Relaxed structures: Im-3m V(110) on P63/mmc MnBi(10-10)

4 cells of V(110) on 1 of MnBi(10-10), with [1-10] along [1-210]; the film is strained by +1.6% and +0.7% in the plane and −1.8% along its normal. The learned potential PET-MAD placed the film on the substrate, for up to three pairs of terminations. DFT then relaxed up to 6 Å on each side of the interface, with the rest of the substrate held and the rest of the film rigid, and the same atoms of each slab alone.

The interface (8 Bi, 8 Mn and 24 V atoms), relaxed in r2SCAN+rVV10:
40
Lattice="4.28 0 0 0 5.9977 0 0 0 40.32" pbc="T T F"
Bi 0 1.499 7.306
Mn 2.14 0 8.541
Mn 2.14 2.999 8.541
Bi 0 4.498 9.777
Bi 2.14 1.499 11.012
Mn 0 0 12.248
Mn 0 2.999 12.248
Bi 2.14 4.498 13.484
Bi 0 1.499 14.719
Mn 2.14 3.006 16.003
Mn 2.14 5.986 16.003
Bi 4.279 4.494 17.314
Bi 2.137 1.492 18.518
Mn 4.276 0.204 20.215
Mn 4.276 2.788 20.195
Bi 2.136 4.493 20.393
V 4.274 1.506 22.516
V 4.274 4.5 22.51
V 2.134 0.105 22.657
V 2.134 2.89 22.662
V 4.273 3.039 24.62
V 2.133 4.508 24.627
V 4.273 5.976 24.627
V 2.133 1.51 24.666
V 4.273 1.511 26.709
V 2.133 3.033 26.698
V 4.273 4.514 26.701
V 2.133 5.992 26.696
V 4.273 0.005 28.756
V 2.133 1.504 28.756
V 4.273 3.003 28.756
V 2.133 4.503 28.756
V 4.275 1.498 30.864
V 2.135 2.997 30.864
V 4.275 4.496 30.864
V 2.135 5.996 30.864
V 2.138 1.495 32.791
V 4.278 2.994 32.791
V 2.138 4.493 32.791
V 4.278 5.993 32.791

The slab of P63/mmc MnBi(10-10) alone (8 Bi and 8 Mn atoms), relaxed in r2SCAN+rVV10:
16
Lattice="4.28 0 0 0 5.9977 0 0 0 26.88" pbc="T T F"
Bi 0 1.499 6.645
Mn 2.14 0 7.88
Mn 2.14 2.999 7.88
Bi 0 4.498 9.116
Bi 2.14 1.499 10.351
Mn 0 0 11.587
Mn 0 2.999 11.587
Bi 2.14 4.498 12.822
Bi 0 1.499 14.058
Mn 2.14 0.011 15.302
Mn 2.14 2.987 15.302
Bi 0 4.498 16.465
Bi 2.141 1.498 17.84
Mn 0.001 3.068 18.95
Mn 0.001 5.927 18.951
Bi 2.142 4.497 20.229

The strained slab of Im-3m V(110) alone (24 V atoms), relaxed in r2SCAN+rVV10:
24
Lattice="4.28 0 0 0 5.9977 0 0 0 24" pbc="T T F"
V 2.129 0.009 6.98
V 4.269 1.509 6.98
V 2.129 3.009 6.98
V 4.269 4.508 6.98
V 4.269 0.011 8.923
V 2.129 1.51 8.923
V 4.269 3.01 8.923
V 2.129 4.509 8.923
V 2.129 0.013 10.987
V 4.269 1.512 10.986
V 2.129 3.012 10.987
V 4.269 4.511 10.986
V 4.269 0.013 13.022
V 2.129 1.513 13.022
V 4.269 3.012 13.022
V 2.129 4.512 13.022
V 2.131 0.007 15.13
V 4.271 1.506 15.13
V 2.131 3.006 15.13
V 4.271 4.505 15.13
V 4.274 0.004 17.056
V 2.134 1.503 17.056
V 4.274 3.003 17.056
V 2.134 4.502 17.056
